Relaxed point defects in Zn2CdMgS4 (I-4)

Each is one defect in a periodic cell, named by the atoms that it adds and removes. Nearby atoms may have rearranged, and its site needn't be the most stable one. Unless it was free, the lattice is the bulk crystal's, which may come from another functional.

One Cd vacancy (Cd7Mg8S32Zn16), relaxed in r2SCAN+rVV10:
63
Lattice="-11.1666 0 0 0 -11.1666 0 16.7499 16.7499 10.997" pbc="T T T"
Cd -2.812 -2.757 0.065
S -6.801 -6.971 1.447
S -1.286 -6.952 1.36
S -4.33 -4.263 1.418
S 1.296 -4.245 1.415
S -6.881 -1.284 1.353
S -1.239 -1.335 1.449
S 1.318 1.339 1.377
S -4.203 1.308 1.48
Zn 0.373 3.096 2.41
Zn -5.684 -2.813 2.656
Mg -2.784 -5.607 2.774
Mg 2.837 -5.58 2.771
Zn 0.116 -2.737 2.802
Zn -5.511 2.75 2.782
Mg -2.744 -0.108 2.928
Mg 2.747 -0.054 2.853
S -4.32 -1.546 4.036
S 4.204 -4.106 4.106
S -1.449 -4.024 4.054
S 4.144 1.546 4.071
S -3.972 3.899 4.142
S 1.44 4.076 4.12
S 1.378 -1.472 4.194
S -1.466 0.618 5.026
Zn -2.892 -2.752 5.36
Zn 2.785 -2.765 5.415
Cd 5.486 -0.01 5.523
Cd 5.707 5.521 5.47
Cd -0.078 5.589 5.494
Zn 2.77 2.703 5.57
Zn 8.372 2.552 5.715
S 9.441 -0.944 6.463
S 1.483 1.342 6.831
S 1.495 7.035 6.842
S 9.66 4.079 6.929
S 4.039 4.214 6.857
S 7.191 7.052 6.891
S 4.038 9.689 6.944
S 6.86 1.476 7.049
Mg 11.229 8.61 7.985
Mg 11.261 2.712 8.204
Zn 2.747 5.611 8.209
Zn 8.457 5.601 8.24
Mg 5.604 8.365 8.221
Zn 2.783 11.251 8.189
Mg 5.447 2.925 8.348
Zn 8.243 11.28 8.277
S 9.945 6.982 9.435
S 4.222 6.854 9.549
S 12.51 9.933 9.549
S 12.528 4.319 9.58
S 6.96 4.39 9.585
S 6.974 9.862 9.598
S 9.796 12.433 9.573
S 4.196 12.457 9.641
Cd 13.904 8.347 10.923
Zn 11.218 5.643 10.97
Zn 16.712 5.603 10.986
Cd 8.492 8.343 10.963
Zn 5.606 11.203 10.967
Zn 11.145 11.155 10.985
Cd 8.363 13.975 10.979
